Relaxed point defects in MgRu2O6 (P42/mnm)

Each is one defect in a periodic cell, named by the atoms that it adds and removes. Nearby atoms may have rearranged, and its site needn't be the most stable one. Unless it was free, the lattice is the bulk crystal's, which may come from another functional.

One interstitial O atom (Mg8O49Ru16), relaxed in r2SCAN with the lattice free:
73
Lattice="9.2121 -0.0111 -0.0279 -4.5719 -4.5719 -9.0665 -0.0794 18.3671 18.1331" pbc="T T T"
O 3.664 -3.649 -7.615
O -0.891 -3.627 -7.48
O 5.961 -3.093 -6.218
O 0.868 -0.815 -4.553
O -3.744 -0.81 -4.534
O 3.24 -1.376 -2.963
Ru 0.011 0.015 -3.006
Ru 4.617 -0.005 -3.003
O 1.384 1.393 -2.985
O -1.38 -1.355 -2.948
O -3.175 1.308 -2.894
O 3.68 0.945 -1.625
O -0.9 0.975 -1.61
Ru -2.309 2.331 -1.556
Ru 2.27 2.309 -1.559
Mg -0.006 0.024 -0.057
Mg 4.608 0.018 -0.019
O 1.465 1.485 -0.005
O 6.054 1.489 -0.04
O -1.485 3.185 -0.006
O 3.141 3.161 -0.034
Mg 4.601 4.631 0.019
Ru 6.899 2.326 1.503
Ru 2.316 2.355 1.52
O 0.947 3.739 1.555
O 5.531 3.694 1.576
O -0.933 5.537 1.587
O 3.65 5.526 1.571
O 3.232 3.241 2.946
O 7.857 3.204 2.914
O 1.364 6.017 2.933
O 5.98 6.006 2.909
Ru 0.004 4.619 2.981
Ru 4.61 4.615 2.967
O 1.328 8.596 4.04
O -0.852 5.43 4.538
O 3.769 5.428 4.514
Mg 2.372 6.826 4.514
Mg -2.287 6.93 4.528
O -3.777 8.381 4.523
O 0.602 7.869 4.988
Ru 4.578 9.194 6.047
O 3.181 7.834 6.095
O 1.336 10.537 6.116
O -3.23 10.563 6.114
O -1.505 7.888 6.18
Ru -0.102 9.22 6.179
O 3.66 10.131 7.441
O 5.459 8.25 7.473
Ru -2.352 11.522 7.525
Ru 2.268 11.491 7.496
O 0.849 8.274 7.556
O -0.949 10.184 7.576
Mg 4.561 9.208 9.047
O 6.013 10.682 9.034
O 3.113 12.325 9.037
O 1.444 10.656 9.057
O -1.515 12.366 9.068
O 5.495 12.92 10.538
Ru 2.278 11.501 10.598
Ru 6.866 11.506 10.584
O 0.929 12.902 10.621
O 7.889 12.373 11.922
Ru 4.549 13.871 11.915
O 3.232 12.433 11.979
Ru -0.021 13.803 12.031
O 1.35 15.181 11.991
O 3.794 14.547 13.581
O -0.873 14.633 13.584
Mg 2.27 16.071 13.581
Mg 6.839 16.056 13.567
O 5.439 17.412 16.54
O 0.852 17.461 16.518
